Relaxed surfaces of CdCa3Se4 (Pm-3m)

Miller indices refer to the conventional cell with roughly a = 5.8 Å. A slab's termination, or an adsorbate's site, needn't be the most stable one. Unless it was free, the lattice is the bulk crystal's, which may come from another functional.

A (100) slab (18 Ca, 6 Cd and 24 Se atoms), relaxed in r2SCAN+rVV10 with the first 16 atoms held:
48
Lattice="8.2743 0 0 0 8.2743 0 0 0 29.6471" pbc="T T F"
Cd 0 0 13.361
Ca 4.137 0 13.361
Se 2.069 2.069 13.361
Se 6.206 2.069 13.361
Ca 0 4.137 13.361
Cd 4.137 4.137 13.361
Se 2.069 6.206 13.361
Se 6.206 6.206 13.361
Se 0 0 16.286
Se 4.137 0 16.286
Ca 2.069 2.069 16.286
Ca 6.206 2.069 16.286
Se 0 4.137 16.286
Se 4.137 4.137 16.286
Ca 2.069 6.206 16.286
Ca 6.206 6.206 16.286
Se 6.467 1.808 7.39
Se 2.33 2.33 7.39
Se 5.945 5.945 7.39
Se 1.808 6.467 7.39
Ca 4.137 0 7.479
Ca 0 4.137 7.479
Cd 0 0 7.769
Cd 4.137 4.137 7.769
Se 4.137 0 10.38
Ca 2.085 2.085 10.402
Ca 6.223 2.052 10.402
Se 0 4.137 10.38
Ca 2.052 6.223 10.402
Ca 6.189 6.189 10.402
Se 0 0 10.568
Se 4.137 4.137 10.568
Ca 4.137 0 19.231
Se 2.076 2.076 19.199
Se 6.213 2.061 19.199
Ca 0 4.137 19.231
Se 2.061 6.213 19.199
Se 6.198 6.198 19.199
Cd 0 0 19.273
Cd 4.137 4.137 19.273
Ca 2.069 2.069 22.048
Ca 6.206 2.068 22.048
Ca 2.068 6.206 22.048
Ca 6.205 6.205 22.048
Se 0 0 22.119
Se 4.137 4.137 22.119
Se 4.137 0 22.24
Se 0 4.137 22.24

A (110) slab (9 Ca, 3 Cd and 12 Se atoms), relaxed in r2SCAN+rVV10:
24
Lattice="5.8508 0 0 0 8.2743 0 0 0 27.4315" pbc="T T F"
Se 0 2.254 7.549
Ca 2.925 2.201 7.74
Se 2.925 0.033 9.512
Ca 0 0.115 9.577
Se 2.925 4.19 9.624
Cd 0 3.817 9.753
Se 0 6.152 11.515
Ca 2.925 6.242 11.578
Ca 2.925 2.081 11.665
Se 0 1.952 11.791
Ca 0 4.174 13.716
Se 2.925 4.184 13.716
Cd 0 8.077 13.716
Se 2.925 8.242 13.716
Se 0 1.952 15.641
Ca 2.925 2.081 15.767
Se 0 6.152 15.916
Ca 2.925 6.242 15.854
Cd 0 3.817 17.678
Se 2.925 4.19 17.808
Se 2.925 0.033 17.92
Ca 0 0.115 17.855
Ca 2.925 2.201 19.691
Se 0 2.254 19.883

A (310) slab (18 Ca, 6 Cd and 24 Se atoms), relaxed in r2SCAN+rVV10 with the first 20 atoms held:
48
Lattice="5.8508 0 0 0 18.5019 0 0 0 27.9714" pbc="T T F"
Cd 0 1.85 12.135
Se 2.925 1.85 12.135
Ca 0 11.101 12.135
Se 2.925 11.101 12.135
Se 0 8.326 13.061
Ca 2.925 8.326 13.061
Se 0 17.577 13.061
Ca 2.925 17.577 13.061
Ca 0 5.551 13.986
Se 2.925 5.551 13.986
Cd 0 14.802 13.986
Se 2.925 14.802 13.986
Se 0 2.775 14.911
Ca 2.925 2.775 14.911
Se 0 12.026 14.911
Ca 2.925 12.026 14.911
Ca 0 0 15.836
Se 2.925 0 15.836
Cd 0 9.251 15.836
Se 2.925 9.251 15.836
Se 0 15.357 7.525
Ca 2.925 15.372 7.682
Se 2.925 12.724 8.456
Cd 0 12.902 8.697
Se 0 10.092 9.322
Ca 2.925 10.058 9.417
Se 2.925 7.309 10.242
Ca 0 16.499 10.246
Se 2.925 16.631 10.215
Cd 0 7.445 10.495
Se 0 4.545 11.142
Ca 2.925 4.597 11.248
Ca 2.925 13.85 11.202
Se 0 13.878 11.359
Se 0 6.593 16.69
Se 0 15.713 16.696
Ca 2.925 15.718 16.659
Ca 2.925 6.484 16.754
Se 2.925 3.69 17.624
Cd 0 3.994 17.614
Ca 0 12.933 17.603
Se 2.925 12.999 17.781
Ca 2.925 10.188 18.52
Se 0 10.173 18.584
Ca 0 7.386 19.445
Se 2.925 7.468 19.621
Ca 2.925 4.692 20.182
Se 0 4.542 20.286

A (210) slab (12 Ca, 4 Cd and 16 Se atoms), relaxed in r2SCAN+rVV10 with the first 16 atoms held:
32
Lattice="5.8508 0 0 0 13.0828 0 0 0 24.178" pbc="T T F"
Se 0 5.233 10.127
Ca 2.925 5.233 10.127
Ca 0 11.775 10.127
Se 2.925 11.775 10.127
Cd 0 2.617 11.435
Se 2.925 2.617 11.435
Se 0 9.158 11.435
Ca 2.925 9.158 11.435
Se 0 0 12.743
Ca 2.925 0 12.743
Ca 0 6.541 12.743
Se 2.925 6.541 12.743
Se 0 3.925 14.051
Ca 2.925 3.925 14.051
Cd 0 10.466 14.051
Se 2.925 10.466 14.051
Se 2.925 3.846 7.449
Se 0 10.259 7.492
Ca 0 3.828 7.672
Ca 2.925 10.22 7.693
Se 2.925 7.756 8.84
Se 0 1.308 8.904
Ca 2.925 1.415 8.897
Cd 0 8.013 8.98
Ca 0 1.226 15.315
Ca 2.925 7.76 15.324
Se 2.925 1.338 15.371
Se 0 7.964 15.382
Cd 0 5.486 16.246
Ca 2.925 11.891 16.486
Se 0 11.713 16.582
Se 2.925 5.279 16.677
